Relaxed structures from a DFT study of the reaction CH3OH* → CH3O* + H* on Mo(110) precovered with 7.1 F per nm²

They can include metastable forms and reference structures, such as a clean host or a free molecule. Learned potentials proposed many of the starting structures, and made any amorphous part.

A slab (F8Mo64), relaxed in rev-vdW-DF2 with the first 32 atoms held:
72
Lattice="10.9074 0 0 -3.6358 10.2836 0 0 0 22.5" pbc="T T F"
Mo 0 0 6
Mo 2.727 0 6
Mo 5.454 0 6
Mo 8.181 0 6
Mo -0.909 2.571 6
Mo 1.818 2.571 6
Mo 4.545 2.571 6
Mo 7.272 2.571 6
Mo -1.818 5.142 6
Mo 0.909 5.142 6
Mo 3.636 5.142 6
Mo 6.363 5.142 6
Mo -2.727 7.713 6
Mo 0 7.713 6
Mo 2.727 7.713 6
Mo 5.454 7.713 6
Mo 0.909 1.285 8.226
Mo 3.636 1.285 8.226
Mo 6.363 1.285 8.226
Mo 9.089 1.285 8.226
Mo 0 3.856 8.226
Mo 2.727 3.856 8.226
Mo 5.454 3.856 8.226
Mo 8.181 3.856 8.226
Mo -0.909 6.427 8.226
Mo 1.818 6.427 8.226
Mo 4.545 6.427 8.226
Mo 7.272 6.427 8.226
Mo -1.818 8.998 8.226
Mo 0.909 8.998 8.226
Mo 3.636 8.998 8.226
Mo 6.363 8.998 8.226
Mo 3.622 5.135 10.442
Mo 9.073 5.141 10.448
Mo 0.005 7.714 10.448
Mo 2.732 7.715 10.443
Mo 0.006 0.019 10.476
Mo 5.449 0.005 10.467
Mo 1.808 2.584 10.47
Mo 4.545 2.564 10.469
Mo 7.267 2.574 10.468
Mo 9.991 2.577 10.487
Mo 0.909 5.134 10.473
Mo 6.366 5.143 10.467
Mo 5.467 7.714 10.498
Mo 8.168 7.724 10.469
Mo -0.903 10.279 10.471
Mo 4.575 10.27 10.487
Mo -0.945 6.352 12.535
Mo 6.416 1.133 12.645
Mo 1.064 1.311 12.636
Mo 2.887 3.858 12.647
Mo 5.41 4.042 12.645
Mo 1.707 6.392 12.624
Mo 4.575 6.412 12.567
Mo 7.353 6.516 12.648
Mo 0.973 8.802 12.644
Mo 3.476 8.985 12.637
Mo -1.832 9.138 12.644
Mo 8.925 1.278 12.657
Mo 3.585 1.455 12.668
Mo -0.183 3.848 12.677
Mo 8.217 3.765 12.668
Mo 6.559 9.047 12.75
F 5.015 1.327 14.214
F 0.419 2.555 14.225
F 6.794 3.913 14.235
F 2.121 5.033 14.217
F 4.281 7.803 14.161
F -0.408 9.046 14.219
F 9.573 0.1 14.265
F 6.939 7.624 14.35
